Relaxed structures from a DFT study of a free-standing (-111) film of 3 cation layers cut from monoclinic (P21/c) ZrO2; with 4 H2O taken up on each face per 44 Å² cell

They can include metastable forms, forms that only their symmetry keeps from distorting, and reference structures, such as a clean host or a free molecule. Many lattices were held, and may come from another functional. Learned potentials proposed many of the starting structures, and made any amorphous part.

A film (16 H, 32 O and 12 Zr atoms), relaxed in r2SCAN+rVV10:
60
Lattice="6.7597 0 0 3.2553 6.5656 0 0 0 27.6" pbc="T T F"
H 1.658 2.602 6.987
O 2.137 2.77 7.802
H 3.46 3.851 8.091
H 2.202 1.884 8.295
O 4.118 4.433 8.542
H 4.915 3.889 8.699
H 5.004 6.494 8.741
H 3.957 0.672 8.877
O 4.949 0.808 8.919
H 8.552 6.467 9.007
O 2.349 0.572 9.139
H 8.322 3.871 9.142
O 8.421 4.515 9.866
O 5.631 3.529 10.409
O 0.159 0.061 10.652
O 3.393 2.399 10.859
Zr 3.648 4.472 10.861
Zr 5.42 1.51 11.093
Zr 2.078 0.85 11.272
O 7.304 6.518 11.435
Zr 7.081 4.482 11.562
O 7.395 2.292 11.865
O 5.145 5.383 12.094
O 2.339 4.517 12.411
O 5.181 1.921 13.097
O 2.357 1.13 13.487
O 6.9 4.254 13.701
Zr 7.143 2.043 14.014
O 3.423 6.565 14.133
Zr 5.381 5.68 14.287
Zr 8.892 4.987 14.414
O 4.089 4.101 14.555
Zr 3.875 2.066 14.693
O 7.38 6.414 15.001
O 1.895 2.978 15.235
O 5.844 2.194 15.607
O 5.175 6.141 16.288
O 9.134 5.253 16.59
O 3.624 1.803 16.839
Zr 7.208 6.188 17.117
O 6.962 4.159 17.391
Zr 2.198 3.265 17.452
Zr 5.605 2.582 17.608
O 0.908 1.703 17.879
Zr 3.851 6.208 17.858
O 4.143 4.023 18.047
O 5.433 0.549 18.198
O 5.873 6.254 18.883
H 6.012 5.391 19.293
O 1.951 3.866 19.525
H 7.8 3.785 19.835
O 5.879 2.689 19.943
H 3.238 1.085 19.984
H 2.739 5.091 20.023
H 6.431 1.919 20.139
O 3.382 5.889 20.104
H 4.947 2.394 20.242
H 2.864 2.584 20.245
O 3.496 1.872 20.504
H 4.134 5.57 20.613

A film (16 H, 32 O and 12 Zr atoms), relaxed in r2SCAN+rVV10:
60
Lattice="6.7597 0 0 3.2553 6.5656 0 0 0 26.5" pbc="T T F"
H 3.376 5.096 6.989
O 7.515 2.232 7.093
H 1.388 1.52 7.353
H 6.065 1.707 7.361
H 4.581 2.183 7.468
O 4.128 4.78 7.5
H 7.773 3.019 7.614
H 4.77 5.579 7.579
O 5.134 1.412 7.663
H 3.213 0.32 7.765
O 2.303 0.24 8.075
H 8.257 5.278 8.307
O 8.396 4.414 8.717
O 5.581 3.552 9.406
O 0.112 0.079 9.556
O 3.347 2.399 9.725
Zr 3.659 4.461 9.744
Zr 5.41 1.52 9.999
Zr 2.057 0.837 10.149
O 7.308 6.508 10.21
Zr 7.061 4.48 10.484
O 7.392 2.299 10.764
O 5.137 5.417 11.011
O 2.334 4.524 11.309
O 5.173 1.9 12
O 2.364 1.127 12.371
O 6.892 4.254 12.603
Zr 7.145 2.037 12.909
O 0.168 0.001 13.051
Zr 5.376 5.684 13.191
Zr 8.895 4.98 13.311
O 4.088 4.097 13.45
Zr 3.872 2.062 13.592
O 7.378 6.41 13.899
O 1.892 2.971 14.131
O 5.843 2.198 14.502
O 5.176 6.139 15.193
O 9.133 5.246 15.49
O 3.623 1.799 15.737
Zr 7.208 6.183 16.018
O 6.962 4.155 16.292
Zr 2.198 3.26 16.354
Zr 5.605 2.579 16.503
O 0.908 1.698 16.777
Zr 3.85 6.203 16.758
O 4.142 4.018 16.946
O 5.433 0.546 17.096
O 5.873 6.249 17.785
H 6.012 5.385 18.194
O 1.951 3.858 18.427
H 7.8 3.778 18.737
O 5.878 2.685 18.838
H 3.24 1.078 18.887
H 2.738 5.085 18.922
H 6.431 1.915 19.033
O 3.38 5.885 19.001
H 4.947 2.39 19.139
H 2.865 2.577 19.149
O 3.498 1.865 19.408
H 4.133 5.569 19.511

A film (16 H, 32 O and 12 Zr atoms), relaxed in r2SCAN+rVV10:
60
Lattice="6.7597 0 0 3.2553 6.5656 0 0 0 28.5" pbc="T T F"
H 1.632 2.618 7.007
O 2.113 2.785 7.821
H 3.436 3.867 8.112
H 2.177 1.899 8.314
O 4.093 4.449 8.564
H 4.891 3.906 8.721
H 4.979 6.51 8.762
H 3.931 0.686 8.898
O 4.924 0.818 8.94
H 8.524 6.476 9.029
O 2.324 0.587 9.16
H 8.3 3.885 9.163
O 8.399 4.529 9.887
O 5.609 3.543 10.428
O 0.136 0.074 10.674
O 3.37 2.412 10.881
Zr 3.625 4.484 10.884
Zr 5.399 1.524 11.109
Zr 2.055 0.863 11.294
O 7.281 6.532 11.456
Zr 7.058 4.497 11.582
O 7.372 2.307 11.884
O 5.122 5.396 12.115
O 2.316 4.531 12.435
O 5.159 1.938 13.114
O 2.332 1.145 13.506
O 6.876 4.269 13.721
Zr 7.117 2.058 14.03
O 0.145 0.014 14.149
Zr 5.361 5.693 14.309
Zr 8.864 5.009 14.439
O 4.066 4.116 14.583
Zr 3.851 2.077 14.708
O 7.35 6.431 15.027
O 1.869 2.996 15.253
O 5.819 2.2 15.624
O 5.145 6.156 16.309
O 9.114 5.282 16.612
O 3.598 1.829 16.851
Zr 7.174 6.208 17.166
Zr 2.168 3.295 17.444
O 6.928 4.177 17.361
Zr 5.576 2.616 17.614
O 7.624 1.749 17.913
Zr 3.838 6.244 17.873
O 4.099 4.031 18.085
O 5.41 0.578 18.24
O 5.846 6.306 18.868
H 2.768 0.504 19.444
O 8.647 3.942 19.535
H 7.711 3.952 19.774
O 5.835 2.661 19.996
H 2.766 5.136 20.036
H 6.272 1.802 20.101
O 3.466 5.876 20.13
H 4.912 2.499 20.321
H 2.663 2.808 20.271
H 4.294 5.422 20.34
O 3.265 2.054 20.598
H 2.985 1.847 21.493
